Relaxed structures from a DFT study of Zn substituting for Co at the Σ11 (113)[1-10] symmetric tilt grain boundary in fluorite CoSi2

They can include metastable forms and reference structures, such as a clean host or a free molecule. Learned potentials proposed many of the starting structures, and made any amorphous part.

A periodic cell (Co59Si120Zn), relaxed in r2SCAN with the first 26 atoms held:
180
Lattice="9.3966 6.233 0 -5.638 6.233 0 0 0 24.167" pbc="T T T"
Si -1.751 3.025 0.036
Si 1.753 2.995 0.038
Si 3.632 9.229 0.038
Si 0.128 9.258 0.036
Si -3.774 4.719 1.103
Si 3.744 4.719 1.103
Si 0.012 4.784 1.135
Si 1.891 11.017 1.135
Si -1.89 6.442 1.382
Si 5.627 6.442 1.382
Si 0.009 0.153 1.489
Si 1.889 6.386 1.489
Si 1.903 6.186 22.574
Si 3.783 12.419 22.574
Si -1.891 6.326 22.694
Si 5.626 6.326 22.694
Co -0.003 2.228 22.853
Co 1.876 8.461 22.853
Si -3.765 4.527 23.04
Si 3.752 4.527 23.04
Si -0.001 4.692 23.037
Si 1.878 10.925 23.037
Co -3.831 6.83 24.094
Co 3.687 6.83 24.094
Co 0.06 6.886 24.142
Co 7.578 6.886 24.142
Co -1.873 4.109 2.028
Co 5.644 4.108 2.028
Co 1.87 4.045 2.052
Co 3.749 10.277 2.051
Si 1.881 1.766 2.285
Si -0.001 8.031 2.283
Si 3.761 7.999 2.285
Si 7.515 8.031 2.282
Si -0.013 3.488 3.284
Si 3.768 3.488 3.27
Si 1.867 9.722 3.285
Si 5.647 9.72 3.269
Co -1.875 7.441 3.447
Co 5.641 7.441 3.448
Co -0.005 1.213 3.478
Co 1.876 7.445 3.479
Si -1.88 5.199 4.048
Si 1.876 5.192 4.043
Si 5.638 5.198 4.049
Si 3.754 11.424 4.043
Si -3.754 6.876 4.712
Si -0.007 6.889 4.738
Si 3.764 6.878 4.718
Si 7.509 6.888 4.736
Co -3.76 4.626 5.241
Co 3.759 4.628 5.244
Co -0.005 4.633 5.252
Co 1.875 10.866 5.254
Si -0.009 2.327 5.545
Si -1.875 8.553 5.538
Si 1.874 8.561 5.548
Si 5.64 8.553 5.54
Si -1.886 4.056 6.428
Si 1.877 4.052 6.416
Si 5.634 4.06 6.432
Si 3.757 10.284 6.42
Co 1.877 1.742 6.711
Co 3.757 7.977 6.721
Co -0.002 7.996 6.756
Co 7.511 7.991 6.755
Si -3.772 5.731 7.234
Si 0.003 5.739 7.237
Si 3.752 5.734 7.237
Si 7.523 5.735 7.242
Si 0.002 1.183 7.931
Si -1.889 7.418 7.934
Si 1.881 7.423 7.941
Si 5.63 7.421 7.949
Co -1.89 5.181 8.487
Co 1.875 5.175 8.487
Co 5.638 5.184 8.497
Co 3.755 11.4 8.496
Si -1.892 2.892 8.726
Si 1.883 2.858 8.654
Si -0.004 9.126 8.729
Si 3.764 9.086 8.67
Si -0.074 4.611 9.644
Si -3.686 4.593 9.681
Si 3.832 4.595 9.668
Si 1.808 10.841 9.668
Co 0.024 2.325 9.969
Co -1.908 8.509 9.986
Co 5.614 8.515 10.007
Co 1.906 8.559 9.998
Si -0.031 0.051 10.469
Si 1.852 6.289 10.465
Si -1.878 6.148 10.576
Si 5.658 6.15 10.59
Co 1.876 4.017 10.746
Co 3.758 10.245 10.765
Si 1.874 1.538 10.912
Si 3.762 7.779 10.945
Si -0.004 7.946 10.944
Si 7.525 7.943 10.944
Co -3.833 5.6 12.048
Co 0.027 5.639 11.993
Co 3.73 5.574 12.04
Co 7.601 5.644 12.02
Si 0.116 3.224 12.073
Si 3.624 3.195 12.071
Si 2.015 9.469 12.121
Si 5.509 9.462 12.11
Si 1.852 1.476 13.172
Si 3.77 7.692 13.211
Si -0.009 7.763 13.176
Si 7.553 7.77 13.176
Si -1.917 6.06 13.44
Si 1.863 6.083 13.376
Si 5.694 6.055 13.445
Si 3.75 12.33 13.573
Co 0.025 2.237 14.132
Co -1.907 8.394 14.104
Co 1.886 8.362 14.138
Co 5.647 8.373 14.105
Si -0.108 4.501 14.215
Si 3.88 4.451 14.217
Si -3.757 4.446 14.37
Si 1.882 10.677 14.38
Si 1.884 2.633 15.397
Si -1.882 2.761 15.36
Si -0.017 8.995 15.353
Si 3.786 8.993 15.363
Co 5.626 5.045 15.526
Co -1.867 5.051 15.522
Zn 1.895 5.053 15.551
Co 3.759 11.262 15.556
Si -0.008 1.039 16.129
Si -1.883 7.289 16.135
Si 5.658 7.303 16.132
Si 1.891 7.414 16.203
Si -3.753 5.569 16.822
Si 7.512 5.599 16.803
Si -0.101 5.648 16.876
Si 3.874 5.653 16.903
Co -0.003 7.867 17.343
Co 7.523 7.852 17.334
Co 1.881 1.573 17.365
Co 3.776 7.87 17.358
Si -1.893 3.914 17.634
Si 5.648 3.923 17.638
Si 3.765 10.167 17.644
Si 1.883 3.818 17.729
Si -0.007 2.168 18.53
Si -1.873 8.402 18.544
Si 1.885 8.445 18.542
Si 5.655 8.421 18.538
Co 0.012 4.496 18.795
Co 3.748 4.483 18.832
Co 1.878 10.747 18.814
Co -3.751 4.483 18.854
Si 0.008 6.747 19.349
Si 7.525 6.749 19.341
Si -3.767 6.729 19.361
Si 3.756 6.751 19.355
Si -1.865 5.054 20.044
Si 5.64 5.058 20.044
Si 3.756 11.29 20.041
Si 1.874 5.065 20.056
Co -0.001 1.071 20.601
Co -1.873 7.29 20.598
Co 1.88 7.307 20.593
Co 5.641 7.292 20.596
Si 3.765 3.349 20.826
Si -0.006 3.386 20.76
Si 1.873 9.63 20.767
Si 5.643 9.582 20.829
Si 1.953 1.623 21.771
Si -0.078 7.879 21.791
Si 3.832 7.86 21.771
Si 7.437 7.877 21.79
Co 1.85 3.909 22.08
Co -1.852 3.961 22.093
Co 5.661 3.962 22.092
Co 3.73 10.142 22.083

A periodic cell (Co59Si120Zn), relaxed in r2SCAN with the first 26 atoms held:
180
Lattice="9.3966 6.233 0 -5.638 6.233 0 0 0 24.167" pbc="T T T"
Si -1.751 3.025 0.036
Si 1.753 2.995 0.038
Si 3.632 9.229 0.038
Si 0.128 9.258 0.036
Si -3.774 4.719 1.103
Si 3.744 4.719 1.103
Si 0.012 4.784 1.135
Si 1.891 11.017 1.135
Si -1.89 6.442 1.382
Si 5.627 6.442 1.382
Si 0.009 0.153 1.489
Si 1.889 6.386 1.489
Si 1.903 6.186 22.574
Si 3.783 12.419 22.574
Si -1.891 6.326 22.694
Si 5.626 6.326 22.694
Co -0.003 2.228 22.853
Co 1.876 8.461 22.853
Si -3.765 4.527 23.04
Si 3.752 4.527 23.04
Si -0.001 4.692 23.037
Si 1.878 10.925 23.037
Co -3.831 6.83 24.094
Co 3.687 6.83 24.094
Co 0.06 6.886 24.142
Co 7.578 6.886 24.142
Co -1.873 4.109 2.028
Co 5.644 4.11 2.03
Co 1.869 4.046 2.053
Co 3.749 10.277 2.051
Si 1.881 1.768 2.286
Si -0.002 8.033 2.282
Si 3.761 7.999 2.286
Si 7.516 8.032 2.282
Si -0.014 3.49 3.288
Si 3.767 3.491 3.272
Si 1.868 9.723 3.281
Si 5.647 9.722 3.269
Co -1.877 7.443 3.445
Co -0.005 1.213 3.478
Co 1.876 7.445 3.479
Co 5.642 7.442 3.451
Si -1.879 5.199 4.048
Si 1.875 5.189 4.047
Si 5.639 5.2 4.047
Si 3.758 11.427 4.038
Si -3.756 6.881 4.716
Si -0.012 6.882 4.724
Si 3.766 6.878 4.714
Si 7.513 6.887 4.734
Co -3.755 4.63 5.242
Co 3.76 4.63 5.25
Co -0.008 4.629 5.26
Co 1.878 10.862 5.256
Si -0.01 2.324 5.548
Si -1.887 8.553 5.531
Si 1.871 8.56 5.534
Si 5.65 8.553 5.538
Si -1.889 4.047 6.441
Si 1.876 4.059 6.431
Si 5.638 4.054 6.417
Si 3.765 10.297 6.405
Co 1.874 1.752 6.721
Co -0.023 7.977 6.744
Co 3.766 7.975 6.729
Co 7.515 7.981 6.763
Si -3.761 5.735 7.235
Si 3.775 5.716 7.247
Si 7.535 5.731 7.235
Si -0.02 5.714 7.251
Si 1.879 7.373 7.818
Si 0.01 1.198 7.946
Si -1.917 7.389 7.94
Si 5.649 7.381 7.945
Co 5.652 5.135 8.537
Co -1.896 5.164 8.523
Co 1.88 5.207 8.517
Co 3.788 11.421 8.514
Si 3.916 9.129 8.606
Si -1.888 2.875 8.739
Si 1.872 2.863 8.671
Si -0.172 9.114 8.661
Si -3.697 4.58 9.733
Si -0.075 4.603 9.669
Si 3.821 4.59 9.71
Si 1.868 11.126 9.698
Zn 1.847 8.644 9.918
Co 0.025 2.331 10.001
Co -1.924 8.488 10.007
Co 5.604 8.481 10.009
Si 0.025 0.049 10.521
Si 1.873 6.237 10.538
Si -1.901 6.104 10.634
Si 5.621 6.123 10.659
Co 3.658 10.136 10.722
Co 1.873 3.995 10.767
Si 1.87 1.552 10.972
Si 3.782 7.718 10.982
Si -0.074 7.844 10.973
Si 7.528 7.944 10.958
Co 0.073 5.659 12.048
Co 7.585 5.677 12.017
Si 0.123 3.249 12.13
Si 3.61 3.216 12.128
Co -3.83 5.573 12.064
Co 3.699 5.572 12.12
Si 5.525 9.455 12.109
Si 1.99 9.588 12.252
Si 1.87 1.463 13.231
Si 3.744 7.705 13.242
Si 0.035 7.778 13.206
Si 7.531 7.776 13.193
Si -1.869 6.042 13.491
Si 5.651 6.05 13.51
Si 1.87 6.1 13.62
Si 3.746 12.341 13.603
Co 0.011 2.208 14.146
Co -1.875 8.375 14.118
Co 5.629 8.385 14.119
Co 1.896 8.447 14.168
Si -3.761 4.456 14.381
Si 0.002 4.483 14.395
Si 3.759 4.451 14.396
Si 1.883 10.726 14.467
Si -1.888 2.763 15.37
Si 1.895 2.762 15.385
Si -0.014 8.999 15.384
Si 3.783 9.001 15.399
Co -1.884 5.041 15.549
Co 1.882 5.035 15.597
Co 5.631 5.045 15.568
Co 3.77 11.28 15.598
Si 0.006 1.066 16.148
Si -1.878 7.285 16.146
Si 5.636 7.289 16.148
Si 1.884 7.289 16.157
Si -3.746 5.595 16.847
Si -0.008 5.603 16.823
Si 7.515 5.613 16.839
Si 3.764 5.596 16.851
Co -0.002 7.854 17.349
Co 7.518 7.86 17.343
Co 1.887 1.617 17.355
Co 3.765 7.853 17.361
Si -1.885 3.93 17.642
Si 1.886 3.919 17.657
Si 5.632 3.927 17.654
Si 3.767 10.157 17.66
Si 0.002 2.195 18.522
Si -1.875 8.422 18.538
Si 1.879 8.427 18.526
Si 5.645 8.422 18.538
Co -0.001 4.503 18.821
Co 1.88 10.735 18.825
Co -3.753 4.487 18.864
Co 3.761 4.486 18.866
Si -3.765 6.743 19.345
Si 0.008 6.745 19.343
Si 3.753 6.742 19.347
Si 7.526 6.747 19.339
Si -1.871 5.057 20.05
Si 1.874 5.056 20.044
Si 3.756 11.29 20.046
Si 5.646 5.058 20.051
Co 0 1.071 20.595
Co -1.876 7.292 20.597
Co 1.88 7.303 20.597
Co 5.643 7.293 20.597
Si 3.764 3.347 20.833
Si -0.007 3.387 20.766
Si 1.873 9.619 20.768
Si 5.645 9.581 20.832
Si 1.951 1.625 21.77
Si -0.079 7.879 21.788
Si 3.832 7.857 21.77
Si 7.439 7.879 21.79
Co 1.85 3.909 22.084
Co -1.854 3.96 22.099
Co 5.662 3.959 22.1
Co 3.73 10.141 22.085

A periodic cell (Co59Si120Zn), relaxed in r2SCAN with the first 26 atoms held:
180
Lattice="9.3966 6.233 0 -5.638 6.233 0 0 0 24.167" pbc="T T T"
Si -1.751 3.025 0.036
Si 1.753 2.995 0.038
Si 3.632 9.229 0.038
Si 0.128 9.258 0.036
Si -3.774 4.719 1.103
Si 3.744 4.719 1.103
Si 0.012 4.784 1.135
Si 1.891 11.017 1.135
Si -1.89 6.442 1.382
Si 5.627 6.442 1.382
Si 0.009 0.153 1.489
Si 1.889 6.386 1.489
Si 1.903 6.186 22.574
Si 3.783 12.419 22.574
Si -1.891 6.326 22.694
Si 5.626 6.326 22.694
Co -0.003 2.228 22.853
Co 1.876 8.461 22.853
Si -3.765 4.527 23.04
Si 3.752 4.527 23.04
Si -0.001 4.692 23.037
Si 1.878 10.925 23.037
Co -3.831 6.83 24.094
Co 3.687 6.83 24.094
Co 0.06 6.886 24.142
Co 7.578 6.886 24.142
Co -1.873 4.108 2.03
Co 5.644 4.108 2.03
Co 1.87 4.044 2.053
Co 3.749 10.278 2.053
Si 1.881 1.765 2.292
Si -0.002 8.031 2.284
Si 3.762 7.998 2.284
Si 7.518 8.03 2.286
Si -0.012 3.485 3.285
Si 3.768 3.484 3.27
Si 1.868 9.721 3.286
Si 5.647 9.719 3.271
Co 5.641 7.438 3.448
Co -0.002 1.208 3.484
Co -1.875 7.438 3.451
Co 1.878 7.444 3.476
Si 1.878 5.188 4.047
Si 3.758 11.421 4.047
Si -1.88 5.195 4.052
Si 5.641 5.195 4.051
Si -3.752 6.877 4.729
Si -0.003 6.882 4.734
Si 3.763 6.873 4.718
Si 7.508 6.883 4.737
Co -3.757 4.621 5.247
Co 3.76 4.622 5.244
Co -0.002 4.627 5.254
Co 1.876 10.861 5.258
Si 5.64 8.549 5.539
Si -1.875 8.551 5.544
Si 1.881 8.556 5.544
Si -0.005 2.323 5.553
Si -1.88 4.049 6.434
Si 1.88 4.039 6.427
Si 5.633 4.051 6.435
Si 3.758 10.285 6.425
Co 1.879 1.744 6.737
Co 0.007 7.986 6.747
Co 3.761 7.973 6.723
Co 7.508 7.984 6.752
Si -3.764 5.727 7.242
Si 0.004 5.728 7.243
Si 3.756 5.725 7.238
Si 7.52 5.729 7.249
Si -0.001 1.18 7.931
Si -1.876 7.409 7.925
Si 1.886 7.418 7.936
Si 5.627 7.413 7.955
Co -1.876 5.173 8.499
Co 1.884 5.153 8.493
Co 5.624 5.168 8.504
Co 3.76 11.402 8.503
Si -1.905 2.885 8.724
Si 1.888 2.869 8.718
Si 0.015 9.11 8.724
Si 3.766 9.088 8.667
Si 3.779 4.537 9.671
Si -3.683 4.601 9.684
Si -0.024 4.58 9.656
Si 1.806 10.84 9.662
Co -0.018 2.304 9.965
Co -1.852 8.469 9.964
Co 5.594 8.525 10.008
Co 1.923 8.554 10.001
Si 1.888 6.27 10.403
Si -0.013 0.06 10.494
Si -1.884 6.15 10.583
Si 5.634 6.131 10.584
Co 3.754 10.259 10.762
Si 1.887 1.628 10.911
Si 0.036 7.876 10.927
Si 7.478 7.882 10.92
Si 3.764 7.773 10.966
Zn 1.847 4.261 11.922
Co -3.844 5.661 12.037
Co -0.049 5.674 12.024
Co 7.593 5.691 12.026
Si -0.292 3.218 12.081
Si 3.987 3.16 12.079
Co 3.813 5.555 12.067
Si 2.028 9.496 12.117
Si 5.489 9.486 12.114
Si 1.87 1.561 13.183
Si 3.763 7.701 13.217
Si 0.012 7.759 13.196
Si 7.513 7.767 13.197
Si -1.906 6.073 13.491
Si 5.659 6.051 13.514
Si 3.759 12.365 13.572
Si 1.883 6.15 13.667
Co -0.011 2.221 14.142
Co -1.871 8.385 14.136
Co 1.891 8.441 14.127
Co 5.631 8.409 14.116
Si 3.776 4.444 14.427
Si -3.759 4.481 14.369
Si -0.018 4.487 14.433
Si 1.883 10.727 14.381
Si -1.903 2.775 15.377
Si 1.886 2.765 15.377
Si 0.008 9 15.378
Si 3.769 9.008 15.377
Co 1.885 5.043 15.599
Co 5.646 5.047 15.567
Co -1.896 5.06 15.555
Co 3.764 11.289 15.562
Si 0 1.071 16.136
Si 5.635 7.296 16.139
Si -1.878 7.296 16.153
Si 1.884 7.303 16.153
Si -3.762 5.601 16.844
Si -0.01 5.612 16.829
Si 7.522 5.613 16.822
Si 3.772 5.603 16.851
Co 1.879 1.621 17.348
Co 0.002 7.861 17.348
Co 3.763 7.862 17.347
Co 7.516 7.863 17.342
Si -1.888 3.936 17.643
Si 5.636 3.932 17.65
Si 3.765 10.166 17.642
Si 1.884 3.922 17.656
Si -0.001 2.2 18.521
Si -1.878 8.426 18.533
Si 1.883 8.432 18.525
Si 5.641 8.425 18.533
Co -0.002 4.507 18.821
Co 1.883 10.742 18.818
Co -3.758 4.49 18.858
Co 3.761 4.49 18.862
Si -3.766 6.747 19.341
Si 0.008 6.749 19.341
Si 3.753 6.748 19.339
Si 7.524 6.752 19.337
Si -1.874 5.059 20.049
Si 1.874 5.06 20.044
Si 5.647 5.06 20.047
Si 3.755 11.292 20.045
Co 0 1.073 20.593
Co -1.877 7.295 20.594
Co 1.881 7.307 20.595
Co 5.641 7.295 20.594
Si -0.008 3.389 20.765
Si 3.764 3.35 20.831
Si 1.874 9.624 20.764
Si 5.643 9.585 20.828
Si 1.951 1.625 21.769
Si -0.08 7.88 21.786
Si 3.832 7.858 21.77
Si 7.438 7.88 21.787
Co 1.85 3.909 22.083
Co -1.855 3.96 22.098
Co 5.663 3.961 22.097
Co 3.729 10.142 22.084
